Relaxed structures from a DFT study of the reaction Si-CH3 + H2O → Si-OH + CH4 of one molecule with one Si-CH3 bond in organosilicate glass (SiCOH) with one methyl group to each Si (modelled as Si22C22O33H66)

They can include metastable forms, forms that only their symmetry keeps from distorting, and reference structures, such as a clean host or a free molecule. Many lattices were held, and may come from another functional. Learned potentials proposed many of the starting structures, and made any amorphous part.

A cell of the film with the gas or its products, at a minimum along the reaction's path (22 C, 68 H, 34 O and 22 Si atoms), relaxed in r2SCAN+rVV10:
146
Lattice="11.7805 -0.0868 0.4694 -0.0951 12.0112 -0.5051 0.4679 -0.5009 11.1745" pbc="T T T"
O 1.024 5.544 0.091
O 0.832 10.622 0.273
C 10.486 0.166 0.583
H 10.96 1.152 0.593
Si 2.537 5.628 0.738
H 7.857 9.27 0.731
Si 2.416 10.731 0.65
H 2.653 1.152 0.891
H 10.06 3.407 0.946
H 5.474 8.888 0.893
H 9.219 4.957 1.094
O 2.798 7.183 1.098
C 8.753 8.762 1.1
H 7.139 11.592 1.11
O 7.028 2.659 1.216
H 10.144 -0.05 1.601
C 3.03 0.423 1.614
H 4.122 0.479 1.574
C 9.51 4.054 1.64
H 5.644 7.307 1.662
H 8.422 7.881 1.66
C 5.26 8.324 1.807
H 9.254 9.444 1.79
O 2.719 9.702 1.872
H 2.572 3.487 1.98
H 0.779 1.683 2.134
C 6.682 11.781 2.088
C 2.751 4.542 2.208
Si 3.439 8.258 2.152
H 11.749 5.954 2.3
H 5.977 0.498 2.437
Si 8.041 3.216 2.377
H 10.199 4.361 2.433
H 3.795 4.623 2.538
H 6.239 10.853 2.458
H 2.708 0.719 2.616
H 5.826 8.776 2.628
H 0.314 3.202 2.93
H 10.859 1.931 2.968
H 2.098 4.838 3.033
H 6.774 5.252 2.952
H 11.243 9.077 3.052
O 8.541 1.906 3.232
C 11.882 2.044 3.332
O 11.73 6.052 3.267
H 11.322 6.915 3.421
O 9.17 11.467 3.43
C 7.081 4.345 3.487
Si 8.002 0.472 3.764
H 6.179 3.849 3.861
C 3.089 7.765 3.897
H 9.778 8.446 3.856
H 2.02 7.579 4.049
C 10.667 9.072 3.985
H 3.356 11.156 4.13
H 3.624 6.845 4.154
H 7.671 4.647 4.36
H 4.598 0.48 4.468
Si 0.211 1.36 4.519
Si 10.235 10.799 4.468
O 11.599 11.674 4.454
H 3.413 8.541 4.6
H 11.286 8.637 4.777
H 7.467 8.82 4.894
H 4.006 4.794 5.046
H 0.554 4.955 5.106
C 4.009 -0.092 5.192
O 7.311 0.677 5.225
O 1.682 1.553 5.168
H 1.375 9.792 5.368
H 6.604 10.294 5.356
H 4.61 11.416 5.365
C 7.115 9.409 5.749
O 10.857 1.956 5.92
H 5.417 5.492 5.864
C 4.466 4.975 6.023
O 9.575 10.831 5.964
Si 2.856 0.987 6.137
C 1.013 4.944 6.102
H 1.613 4.035 6.196
H 1.68 5.81 6.157
O 6.155 2.774 6.328
H 6.382 8.802 6.288
H 7.666 6.509 6.369
C 1.061 9.588 6.397
Si 7.136 1.521 6.584
H 3.806 5.638 6.588
H 1.233 8.528 6.599
O 3.58 2.312 6.729
Si 8.536 9.91 6.822
Si 4.769 3.397 6.916
H 11.763 9.679 6.931
O 8.541 2.05 7.143
Si 10.135 2.274 7.332
H 8.235 5.097 7.269
O 9.365 8.623 7.344
O 2.205 0.166 7.382
C 7.944 6.147 7.365
O 10.327 3.858 7.636
Si 1.94 10.708 7.561
O 6.441 0.56 7.697
O 10.782 6.451 7.688
Si 11.477 4.982 7.841
H 5.158 7.775 7.821
O 3.42 10.12 7.925
H 7.058 6.196 8.003
Si 9.348 7.147 8.027
O 8.038 10.769 8.118
H 10.644 0.199 8.534
O 4.923 3.68 8.507
H 1.439 7.652 8.504
C 10.791 1.267 8.715
H 2.797 6.561 8.849
C 5.33 8.166 8.828
H 11.863 1.438 8.864
O 1.108 10.922 8.939
Si 6.94 -0.219 9.035
H 7.603 3.744 8.96
H 6.412 8.262 8.979
Si 4.494 9.791 9.101
O 5.593 10.991 9.143
H 2.057 2.826 9.174
C 1.951 7.095 9.295
O 12.037 4.799 9.372
H 2.918 1.314 9.483
H 4.966 7.417 9.539
H 10.274 1.525 9.644
O 9.268 7.329 9.644
C 2.754 2.328 9.856
Si 4.328 3.276 9.967
H 8.991 3.626 10.046
C 7.899 3.681 10.01
H 2.346 7.811 10.019
O 7.498 0.828 10.129
Si 0.78 5.903 10.066
O 11.198 9.027 10.321
H 7.595 4.618 10.493
O 3.754 9.756 10.537
O 5.46 2.406 10.75
Si 12.032 10.372 10.707
H 2.255 2.265 10.829
Si 7.082 2.25 10.83
O 4.075 4.683 10.76
Si 10.272 7.794 10.844
H 10.079 -0.29 11.101
O 11.277 6.559 11.221

A cell of the film with the gas or its products, at a minimum along the reaction's path (22 C, 68 H, 34 O and 22 Si atoms), relaxed in r2SCAN+rVV10:
146
Lattice="11.7805 -0.0868 0.4694 -0.0951 12.0112 -0.5051 0.4679 -0.5009 11.1745" pbc="T T T"
O 1.267 5.657 -0.11
H 10.26 4.661 0.243
O 0.874 10.634 0.336
C 10.693 3.683 0.459
H 9.902 2.945 0.592
C 10.491 0.112 0.675
H 10.958 1.095 0.759
Si 2.636 5.704 0.765
H 7.941 9.1 0.769
Si 2.44 10.792 0.764
H 5.575 9.027 1.035
H 2.696 1.235 1.131
O 2.965 7.249 1.115
C 8.865 8.612 1.094
O 7.435 2.719 1.221
H 7.281 11.739 1.21
H 10.027 11.844 1.163
H 11.313 3.739 1.354
H 8.59 7.698 1.63
C 3.006 0.463 1.839
H 5.798 7.47 1.841
H 9.366 9.286 1.791
H 4.099 0.499 1.886
C 5.353 8.467 1.949
O 2.751 9.734 1.957
H 2.308 3.649 2.096
H 0.719 1.704 2.173
H 9.566 4.587 2.164
Si 3.527 8.319 2.217
C 2.48 4.708 2.306
H 6.064 0.636 2.458
H 6.315 11.002 2.508
O 8.727 4.646 2.636
C 6.865 -0.079 2.664
Si 7.748 3.345 2.687
H 2.617 0.708 2.829
H 5.739 4.683 2.777
H 5.857 8.961 2.785
H 3.407 4.772 2.885
H 1.668 5.068 2.945
H 0.276 3.21 3.003
H 10.814 1.931 3.098
H 11.253 9.126 3.093
C 11.855 2.051 3.408
O 8.479 2.126 3.502
C 6.186 3.941 3.45
O 9.241 11.647 3.505
H 5.457 3.137 3.599
Si 8.034 0.609 3.903
C 3.129 7.789 3.944
H 9.789 8.507 3.889
C 10.667 9.146 4.018
H 2.05 7.661 4.081
H 3.622 6.847 4.204
H 3.427 11.199 4.276
H 6.372 4.414 4.417
Si 10.263 10.869 4.519
H 4.66 0.529 4.602
Si 0.256 1.391 4.601
O 11.656 11.706 4.564
H 3.469 8.546 4.66
H 11.281 8.705 4.812
H 0.26 4.9 4.893
H 7.476 8.887 4.909
O 1.741 1.605 5.219
C 4.065 -0.032 5.329
H 4.069 4.931 5.314
O 7.318 0.707 5.364
H 1.365 9.951 5.445
H 6.578 10.315 5.444
H 4.66 11.499 5.524
H 1.549 5.834 5.668
H 1.532 4.063 5.803
C 0.903 4.957 5.779
C 7.126 9.435 5.792
O 10.92 2.02 5.995
O 9.573 10.895 6.001
Si 2.885 1.052 6.236
H 7.866 6.394 6.247
C 4.4 5.055 6.349
H 6.429 8.783 6.327
O 6.165 2.838 6.448
H 5.274 5.714 6.355
H 1.613 8.589 6.545
C 1.217 9.605 6.474
Si 7.177 1.604 6.697
Si 8.561 9.938 6.845
O 3.589 2.374 6.857
H 3.594 5.546 6.903
Si 4.793 3.427 7.106
H 11.918 9.468 7.124
O 8.592 2.177 7.189
C 8.026 6.157 7.305
O 9.419 8.648 7.311
Si 10.194 2.316 7.41
H 8.251 5.09 7.375
O 2.198 0.24 7.465
O 10.857 6.484 7.627
Si 11.604 5.036 7.725
Si 2.011 10.78 7.655
O 6.525 0.654 7.84
O 10.47 3.876 7.778
H 7.095 6.346 7.848
Si 9.418 7.164 7.974
H 5.152 7.877 7.969
O 3.52 10.293 8.05
O 8.076 10.763 8.168
H 10.679 0.153 8.425
H 1.558 7.945 8.526
C 10.798 1.198 8.727
O 5.017 3.605 8.702
O 0.661 5.04 8.653
H 2.983 6.932 8.827
H 11.861 1.365 8.931
C 5.412 8.303 8.943
H 7.551 3.865 9.031
H 6.501 8.413 8.991
O 1.147 10.964 9.016
Si 7.057 -0.165 9.139
Si 4.581 9.931 9.232
C 2.088 7.366 9.285
O 5.7 11.112 9.304
H 2.273 2.707 9.364
O 9.327 7.345 9.588
H 10.241 1.345 9.653
H 5.122 7.576 9.709
H 3.129 1.22 9.785
H 9.076 3.719 9.911
Si 0.999 6.029 9.909
C 7.99 3.754 10.023
C 2.94 2.25 10.104
H 2.406 8.04 10.082
O 7.723 0.859 10.196
Si 4.508 3.212 10.196
O 11.263 9.024 10.333
H 7.744 4.657 10.597
O 3.833 9.902 10.662
H 11.795 2.896 10.796
Si 10.357 7.748 10.788
Si 12.069 10.369 10.767
Si 7.314 2.285 10.893
O 5.683 2.362 10.938
O 4.312 4.61 11.018
O 11.393 6.509 11.025
H 2.398 2.226 11.054
H 10.104 -0.309 11.171

A cell of the film after the reaction, with the volatile product taken out (21 C, 64 H, 34 O and 22 Si atoms), relaxed in r2SCAN+rVV10:
141
Lattice="11.7805 -0.0868 0.4694 -0.0951 12.0112 -0.5051 0.4679 -0.5009 11.1745" pbc="T T T"
O 1.051 5.522 0.06
O 0.818 10.744 0.345
C 10.434 0.21 0.608
H 10.894 1.203 0.601
Si 2.398 10.806 0.737
Si 2.513 5.646 0.778
H 5.417 8.966 0.852
H 7.85 9.18 0.856
H 2.766 1.229 1.069
O 2.75 7.205 1.143
C 8.776 8.708 1.198
H 7.209 11.602 1.21
O 7.171 2.671 1.316
H 10.087 0.003 1.626
H 5.624 7.369 1.573
H 10.161 3.666 1.706
C 3.048 0.459 1.791
H 4.142 0.454 1.833
H 8.506 7.802 1.75
C 5.235 8.377 1.757
H 9.267 9.4 1.884
O 2.678 9.724 1.917
O 9.357 4.099 2.011
H 2.471 3.541 2.095
H 0.77 1.714 2.179
Si 3.427 8.29 2.162
C 6.728 11.821 2.169
C 2.65 4.602 2.292
H 6.044 0.552 2.479
Si 8.065 3.261 2.542
H 6.255 10.91 2.543
H 5.824 8.813 2.571
H 3.674 4.687 2.677
H 2.673 0.739 2.778
H 0.209 3.219 2.945
H 10.831 1.856 3.016
H 6.816 5.324 2.978
H 1.967 4.921 3.085
H 11.289 9.072 3.144
O 8.554 1.962 3.402
C 11.847 2.048 3.367
O 9.205 11.505 3.514
C 7.054 4.42 3.552
Si 8.026 0.497 3.876
H 6.115 3.948 3.857
C 3.14 7.799 3.922
H 9.827 8.454 3.936
H 2.074 7.647 4.124
C 10.704 9.092 4.071
H 3.668 6.872 4.165
H 3.358 11.229 4.246
H 7.584 4.719 4.461
Si 10.274 10.818 4.543
O 11.634 11.709 4.529
H 4.598 0.556 4.586
Si 0.206 1.399 4.574
H 3.504 8.573 4.609
H 11.316 8.65 4.864
H 7.487 8.915 4.943
H 0.446 5.022 5.08
O 1.676 1.645 5.213
H 4.034 4.878 5.188
C 3.998 -0.009 5.306
O 7.313 0.671 5.33
H 1.394 9.869 5.427
H 6.579 10.337 5.475
H 4.588 11.511 5.5
C 7.133 9.462 5.826
O 10.839 1.994 5.959
C 0.965 5.023 6.046
O 9.608 10.881 6.038
H 1.575 4.117 6.102
H 5.396 5.585 6.079
H 1.628 5.893 6.062
Si 2.82 1.072 6.219
C 4.456 5.035 6.185
O 6.106 2.781 6.366
H 7.706 6.544 6.408
H 6.439 8.808 6.362
C 1.163 9.595 6.462
H 1.501 8.567 6.621
Si 7.123 1.562 6.659
O 3.531 2.392 6.843
H 3.757 5.658 6.75
Si 8.56 9.968 6.89
Si 4.763 3.43 7.025
H 11.854 9.521 7.049
O 8.522 2.141 7.184
O 2.121 0.248 7.435
Si 10.121 2.337 7.369
H 8.21 5.151 7.371
C 7.944 6.21 7.424
O 9.382 8.677 7.409
Si 1.94 10.788 7.629
O 10.331 3.922 7.651
O 6.454 0.629 7.809
Si 11.486 5.039 7.849
O 10.784 6.508 7.754
H 5.078 7.89 7.886
H 7.043 6.306 8.035
O 3.454 10.314 8.017
Si 9.35 7.204 8.092
O 8.063 10.826 8.187
H 10.637 0.268 8.58
O 4.989 3.666 8.616
H 1.445 7.709 8.555
C 10.772 1.339 8.76
H 11.841 1.52 8.912
H 2.829 6.65 8.905
C 5.3 8.275 8.885
H 6.388 8.353 8.989
O 1.071 10.956 8.988
Si 6.987 -0.151 9.134
H 7.789 3.826 9.1
Si 4.506 9.916 9.193
H 2.16 2.747 9.305
O 12.113 4.825 9.342
C 1.96 7.153 9.345
O 5.647 11.076 9.28
H 3.076 1.269 9.627
H 4.954 7.531 9.609
H 10.246 1.595 9.683
O 9.254 7.394 9.704
C 2.873 2.28 9.992
Si 4.415 3.282 10.092
Si 0.802 5.919 10.073
H 2.323 7.868 10.086
O 7.591 0.895 10.205
C 8.026 3.755 10.164
H 9.115 3.722 10.273
O 11.203 9.052 10.431
H 7.681 4.679 10.645
O 3.743 9.87 10.615
Si 12.008 10.423 10.77
Si 7.2 2.307 10.938
O 5.578 2.466 10.886
O 4.125 4.686 10.877
Si 10.278 7.797 10.912
H 2.375 2.204 10.965
H 10.033 -0.272 11.117
O 11.277 6.543 11.2

A cell of the film after the reaction, with the volatile product taken out (21 C, 64 H, 34 O and 22 Si atoms), relaxed in r2SCAN+rVV10:
141
Lattice="11.7805 -0.0868 0.4694 -0.0951 12.0112 -0.5051 0.4679 -0.5009 11.1745" pbc="T T T"
O 1.052 5.514 0.038
O 0.807 10.781 0.346
C 10.407 0.214 0.594
H 10.859 1.211 0.582
Si 2.384 10.816 0.749
Si 2.509 5.636 0.767
H 5.405 8.979 0.931
H 7.844 9.156 0.854
H 2.86 1.232 1.111
O 2.744 7.193 1.141
C 8.773 8.689 1.193
H 7.24 11.587 1.195
O 7.205 2.693 1.306
H 10.056 0.01 1.611
H 5.606 7.378 1.65
H 10.197 3.661 1.709
H 8.509 7.78 1.744
C 3.061 0.445 1.844
C 5.203 8.383 1.827
H 9.261 9.382 1.882
O 2.637 9.711 1.913
H 4.147 0.388 1.956
O 9.401 4.097 2.028
H 2.463 3.524 2.069
C 6.744 11.824 2.142
H 0.765 1.671 2.16
Si 3.385 8.282 2.179
C 2.635 4.584 2.275
H 6.078 0.566 2.43
Si 8.098 3.265 2.54
H 6.25 10.924 2.516
H 3.655 4.672 2.671
H 5.764 8.82 2.66
H 2.64 0.737 2.808
H 0.225 3.19 2.916
H 10.832 1.835 3.008
H 6.919 5.359 3.021
H 1.943 4.896 3.064
H 11.267 9.052 3.156
C 11.852 2.02 3.349
O 8.569 1.955 3.393
O 9.206 11.497 3.511
C 7.099 4.423 3.563
H 6.133 3.98 3.821
Si 8.032 0.493 3.863
C 3.047 7.791 3.93
H 9.805 8.45 3.961
H 1.973 7.666 4.106
C 10.689 9.082 4.087
H 3.544 6.849 4.181
H 3.367 11.214 4.248
H 7.613 4.663 4.5
Si 10.269 10.815 4.548
O 11.633 11.699 4.532
H 4.621 0.531 4.607
Si 0.214 1.388 4.564
H 3.416 8.552 4.627
H 11.301 8.641 4.879
H 7.491 8.902 4.952
H 0.426 5.017 5.051
O 1.689 1.631 5.194
H 4.042 4.867 5.178
C 4.005 -0.028 5.317
O 7.309 0.669 5.312
H 1.367 9.876 5.433
H 6.58 10.329 5.468
H 4.579 11.486 5.522
C 7.133 9.457 5.829
O 10.857 1.998 5.949
C 0.958 5.025 6.01
H 1.621 5.896 6.01
O 9.598 10.892 6.04
H 1.57 4.12 6.064
H 5.389 5.586 6.08
Si 2.823 1.063 6.213
C 4.453 5.027 6.18
O 6.108 2.779 6.355
H 7.742 6.534 6.376
H 6.437 8.807 6.368
C 1.156 9.592 6.469
Si 7.128 1.562 6.642
H 1.512 8.569 6.617
H 3.743 5.642 6.74
O 3.534 2.383 6.836
Si 8.556 9.972 6.893
Si 4.765 3.422 7.019
H 11.849 9.501 7.071
O 8.53 2.144 7.154
O 2.112 0.247 7.428
Si 10.127 2.343 7.353
H 8.205 5.156 7.382
C 7.954 6.22 7.404
O 9.39 8.687 7.408
O 10.334 3.929 7.633
Si 1.93 10.792 7.63
O 10.791 6.515 7.734
O 6.465 0.632 7.798
Si 11.492 5.046 7.824
H 5.079 7.905 7.91
H 7.041 6.342 7.993
O 3.444 10.321 8.026
Si 9.358 7.209 8.08
O 8.054 10.823 8.193
H 10.641 0.277 8.573
O 4.993 3.655 8.611
H 1.45 7.731 8.563
C 10.771 1.349 8.75
O 0.349 4.921 8.845
H 11.839 1.534 8.907
H 2.838 6.674 8.901
C 5.305 8.3 8.905
H 6.393 8.386 9.002
O 1.055 10.966 8.984
Si 6.986 -0.141 9.131
H 7.811 3.826 9.082
Si 4.499 9.938 9.204
H 2.158 2.741 9.341
C 1.966 7.167 9.346
O 5.635 11.104 9.279
H 3.095 1.265 9.606
H 4.967 7.559 9.637
H 10.24 1.606 9.669
O 9.262 7.392 9.693
C 2.89 2.264 10
Si 4.426 3.278 10.091
C 8.035 3.77 10.149
Si 0.809 5.92 10.055
H 2.324 7.874 10.097
O 7.599 0.907 10.195
H 9.122 3.755 10.274
O 11.204 9.053 10.44
H 7.668 4.693 10.614
O 3.737 9.896 10.627
Si 11.994 10.435 10.769
Si 7.217 2.32 10.932
O 5.594 2.476 10.891
O 4.128 4.684 10.87
Si 10.28 7.792 10.906
H 2.414 2.157 10.981
H 10.01 -0.28 11.097
O 11.282 6.538 11.185

A cell of the film after the gas was taken out (22 C, 66 H, 33 O and 22 Si atoms), relaxed in r2SCAN+rVV10:
143
Lattice="11.7805 -0.0868 0.4694 -0.0951 12.0112 -0.5051 0.4679 -0.5009 11.1745" pbc="T T T"
O 1.073 5.514 -0.018
O 0.845 10.709 0.253
C 10.456 0.168 0.51
H 10.902 1.167 0.52
Si 2.429 10.769 0.635
Si 2.538 5.625 0.695
H 7.9 9.27 0.687
H 5.455 8.924 0.815
H 2.786 1.191 0.934
O 2.786 7.181 1.066
C 8.786 8.745 1.058
H 7.244 11.647 1.072
O 7.209 2.674 1.177
H 10.213 3.586 1.152
H 9.279 5.083 1.239
H 10.101 -0.05 1.523
H 4.192 0.423 1.649
H 5.656 7.342 1.574
H 8.44 7.86 1.603
C 3.098 0.428 1.652
C 5.259 8.353 1.729
C 9.575 4.193 1.805
H 9.292 9.408 1.762
O 2.706 9.704 1.832
H 2.515 3.511 1.99
C 6.767 11.828 2.042
H 0.764 1.494 2.072
Si 3.443 8.268 2.097
C 2.678 4.571 2.201
H 6.065 0.546 2.381
Si 8.097 3.265 2.416
H 6.318 10.897 2.395
H 5.827 8.81 2.545
H 2.761 0.719 2.649
H 10.195 4.532 2.642
H 3.7 4.666 2.591
C 0.129 2.017 2.787
H 0.39 3.079 2.775
H 10.873 1.841 2.927
H 6.678 5.221 2.896
H 1.988 4.874 2.995
H 11.251 9.027 3.051
O 8.593 1.962 3.283
O 9.231 11.502 3.414
C 6.993 4.332 3.455
Si 8.059 0.502 3.757
H 6.095 3.782 3.754
H 9.779 8.434 3.845
C 3.12 7.78 3.852
H 2.048 7.648 4.038
C 10.67 9.055 3.979
H 3.626 6.841 4.099
H 3.404 11.172 4.142
H 7.491 4.664 4.373
H 4.644 0.496 4.471
Si 0.247 1.334 4.482
H 3.489 8.544 4.546
Si 10.267 10.788 4.456
O 11.645 11.648 4.481
H 11.275 8.602 4.771
H 7.475 8.831 4.862
H 0.49 4.928 5.007
O 1.718 1.572 5.122
H 4.059 4.829 5.073
C 4.049 -0.066 5.197
O 7.329 0.67 5.205
H 1.394 9.832 5.334
H 6.611 10.303 5.324
H 4.644 11.454 5.385
C 7.122 9.419 5.718
O 10.894 1.975 5.853
H 5.424 5.548 5.947
O 9.581 10.849 5.941
C 1.004 4.967 5.976
H 1.654 5.847 5.97
Si 2.878 1.016 6.117
H 1.626 4.072 6.059
C 4.485 4.999 6.067
O 6.167 2.775 6.302
H 7.67 6.529 6.34
H 6.39 8.811 6.257
C 1.127 9.588 6.368
H 1.379 8.539 6.544
Si 7.162 1.53 6.556
H 3.789 5.628 6.629
O 3.588 2.344 6.724
Si 8.546 9.918 6.789
Si 4.798 3.404 6.925
H 11.821 9.601 6.935
O 8.574 2.074 7.084
H 8.247 5.108 7.221
O 2.203 0.197 7.349
Si 10.17 2.289 7.267
C 7.96 6.157 7.329
O 9.383 8.629 7.291
Si 1.968 10.738 7.533
O 10.361 3.875 7.565
O 10.803 6.464 7.631
O 6.483 0.581 7.687
Si 11.509 5 7.763
H 5.144 7.818 7.817
O 3.462 10.193 7.905
H 7.082 6.205 7.979
Si 9.37 7.158 7.981
O 8.05 10.757 8.098
H 10.687 0.216 8.469
O 4.987 3.658 8.517
H 1.474 7.679 8.461
C 10.831 1.285 8.649
H 11.903 1.46 8.793
H 2.848 6.612 8.828
C 5.359 8.225 8.809
H 7.741 3.763 8.931
H 6.445 8.327 8.911
O 1.121 10.938 8.902
Si 6.984 -0.198 9.024
Si 4.522 9.85 9.09
H 2.166 2.741 9.204
O 5.626 11.048 9.156
O 12.112 4.809 9.27
C 1.98 7.126 9.258
H 3.07 1.258 9.528
H 5.027 7.485 9.545
H 10.316 1.542 9.579
O 9.293 7.355 9.594
C 2.874 2.269 9.893
Si 4.421 3.263 9.994
C 8.022 3.702 9.984
H 9.114 3.654 10.039
Si 0.818 5.901 9.995
H 2.345 7.843 9.995
O 7.588 0.846 10.096
O 11.246 9.025 10.306
H 7.706 4.637 10.463
O 3.762 9.804 10.514
Si 12.043 10.396 10.672
Si 7.209 2.272 10.809
O 5.587 2.437 10.774
O 4.144 4.664 10.789
Si 10.307 7.788 10.799
H 2.371 2.198 10.863
H 10.061 -0.317 11.011
O 11.294 6.532 11.13

A cell of the film with the gas or its products, at a minimum along the reaction's path (22 C, 68 H, 34 O and 22 Si atoms), relaxed in r2SCAN+rVV10:
146
Lattice="11.7805 -0.0868 0.4694 -0.0951 12.0112 -0.5051 0.4679 -0.5009 11.1745" pbc="T T T"
O 1.083 5.609 0.008
H 5.526 9.07 0.265
O 0.917 10.75 0.374
C 10.501 0.249 0.643
H 10.91 1.263 0.647
Si 2.537 10.824 0.574
Si 2.544 5.691 0.732
H 8.094 9.531 0.749
H 5.789 7.408 0.809
H 2.676 1.247 0.886
O 2.855 7.247 1.048
H 10.098 3.588 1.054
C 5.464 8.406 1.131
C 8.941 8.928 1.089
H 7.03 11.69 1.129
O 7.07 2.735 1.232
H 9.194 5.1 1.185
H 4.25 0.614 1.331
C 3.178 0.51 1.519
H 10.132 0.026 1.649
H 8.541 8.054 1.612
C 9.503 4.205 1.736
O 2.986 9.769 1.742
H 9.509 9.526 1.799
Si 3.768 8.32 1.87
H 6.183 8.762 1.874
H 0.762 1.589 2.129
H 2.46 3.618 2.08
C 2.63 4.682 2.27
Si 8.037 3.306 2.421
H 5.895 0.586 2.514
H 10.169 4.536 2.541
H 6.19 10.949 2.518
C 6.709 -0.133 2.63
H 2.981 0.758 2.567
H 3.641 4.775 2.685
H 0.356 3.171 2.821
H 10.851 1.933 2.913
H 1.923 5.013 3.037
H 6.707 5.301 2.975
H 11.178 9.023 3.172
O 8.546 1.985 3.251
C 11.872 2.023 3.285
H 2.162 9.993 3.267
O 9.116 11.525 3.409
C 7.017 4.398 3.517
C 3.874 7.86 3.659
Si 7.968 0.557 3.77
H 4.536 6.995 3.782
H 6.116 3.879 3.858
H 9.676 8.483 3.95
H 2.896 7.614 4.083
C 10.569 9.103 4.078
O 1.836 10.039 4.183
H 1.106 10.68 4.159
H 3.663 11.345 4.241
H 4.286 8.684 4.253
H 7.57 4.71 4.41
Si 0.183 1.418 4.505
Si 10.14 10.848 4.477
H 4.714 0.837 4.61
H 7.392 9.037 4.786
H 11.155 8.688 4.904
O 11.603 -0.274 4.992
H 0.39 5.029 5.011
O 1.679 1.574 5.095
H 3.998 4.966 5.127
O 7.305 0.776 5.237
C 4.169 0.183 5.295
H 6.461 10.402 5.41
C 7.028 9.514 5.705
O 10.866 2.07 5.905
H 1.583 5.947 5.938
H 4.876 -0.2 6.035
H 1.567 4.169 6.019
C 0.938 5.062 5.96
H 5.36 5.628 6.048
H 1.257 9.048 6.041
O 9.466 10.944 5.963
Si 2.828 1.095 6.146
C 4.409 5.094 6.133
H 6.339 8.814 6.184
O 6.029 2.816 6.319
H 7.516 6.574 6.55
Si 7.107 1.643 6.576
H 3.716 5.722 6.699
O 3.421 2.469 6.796
C 0.759 9.619 6.825
Si 8.454 9.969 6.792
H 11.696 10.061 6.841
Si 4.683 3.478 6.966
O 8.504 2.265 7.056
O 9.288 8.66 7.235
O 2.106 0.222 7.313
Si 10.103 2.387 7.3
H 8.236 5.159 7.33
C 7.915 6.191 7.496
O 10.341 3.954 7.633
H 0.337 8.948 7.573
Si 1.874 10.83 7.622
O 6.507 0.682 7.735
O 10.765 6.54 7.682
H 5.066 7.878 7.659
Si 11.489 5.084 7.79
O 3.388 10.243 7.825
Si 9.337 7.244 8.029
O 7.991 10.775 8.133
H 7.099 6.179 8.223
H 1.722 7.559 8.3
H 10.55 0.266 8.46
O 4.917 3.709 8.556
C 5.33 8.288 8.638
C 10.695 1.329 8.676
H 6.418 8.409 8.684
O 0.353 4.967 8.809
H 11.763 1.493 8.857
H 7.636 3.76 8.962
H 3.001 6.534 8.97
Si 4.476 9.891 8.974
Si 6.952 -0.153 9.052
O 5.552 11.106 9.107
O 1.253 11.19 9.094
H 2.072 2.872 9.237
C 2.103 7.111 9.223
H 5.054 7.543 9.39
H 2.906 1.344 9.543
H 10.156 1.56 9.599
O 9.335 7.563 9.624
C 2.762 2.36 9.917
H 2.404 7.913 9.899
Si 4.351 3.28 10.021
C 7.917 3.708 10.015
Si 0.867 5.981 9.984
H 9.009 3.677 10.071
O 7.547 0.841 10.178
O 11.369 9.166 10.318
O 3.728 9.798 10.402
H 7.585 4.641 10.489
Si 7.117 2.276 10.848
O 5.494 2.386 10.758
Si 10.4 7.945 10.8
Si 12.133 10.527 10.789
H 2.262 2.301 10.89
O 4.153 4.667 10.861
H 10.119 -0.274 11.127
O 11.358 6.66 11.088
